Relaxed structures: P4/nmm LaCuOS(001) on Cmc21 SrBi2Ta2O9(100)

2 cells of LaCuOS(001) on 1 of SrBi2Ta2O9(100), with [1-10] along [001]; the film is strained by −1.3% and −1.6% in the plane and +1.6% along its normal. The learned potential PET-MAD placed the film on the substrate, for up to three pairs of terminations. DFT then relaxed up to 6 Å on each side of the interface, with the rest of the substrate held and the rest of the film rigid, and the same atoms of each slab alone.

The strained slab of P4/nmm LaCuOS(001) alone (12 Cu, 12 La, 12 O and 12 S atoms), relaxed in r2SCAN+rVV10:
48
Lattice="5.518 0 0 0 5.5331 0 0 0 38.4" pbc="T T F"
Cu 5.338 2.66 6.744
Cu 2.579 5.426 6.744
S 1.2 1.277 7.55
S 3.959 4.043 7.55
La 3.954 1.283 9.315
La 1.194 4.049 9.315
O 2.575 2.665 10.614
O 5.334 2.665 10.598
O 2.575 5.432 10.598
O 5.334 5.432 10.614
La 1.195 1.282 11.895
La 3.954 4.049 11.895
S 3.954 1.282 13.524
S 1.195 4.049 13.524
Cu 2.574 2.667 14.899
Cu 5.333 2.667 14.9
Cu 2.575 5.433 14.9
Cu 5.333 5.434 14.899
S 1.196 1.282 16.278
S 3.954 4.048 16.278
La 3.952 1.282 17.91
La 1.193 4.049 17.91
O 2.573 2.666 19.2
O 5.332 2.665 19.201
O 2.573 5.432 19.201
O 5.332 5.433 19.2
La 1.194 1.284 20.491
La 3.954 4.051 20.491
S 3.954 1.282 22.124
S 1.195 4.049 22.124
Cu 2.574 2.667 23.499
Cu 5.333 2.667 23.5
Cu 2.575 5.433 23.5
Cu 5.333 5.434 23.499
S 1.196 1.282 24.878
S 3.954 4.048 24.878
La 3.953 1.282 26.487
La 1.194 4.048 26.487
O 2.575 2.665 27.788
O 5.334 2.666 27.772
O 2.575 5.432 27.772
O 5.334 5.431 27.788
La 1.195 1.284 29.055
La 3.954 4.05 29.055
S 3.96 1.271 30.806
S 1.201 4.038 30.806
Cu 2.58 2.655 31.63
Cu 5.339 5.421 31.63
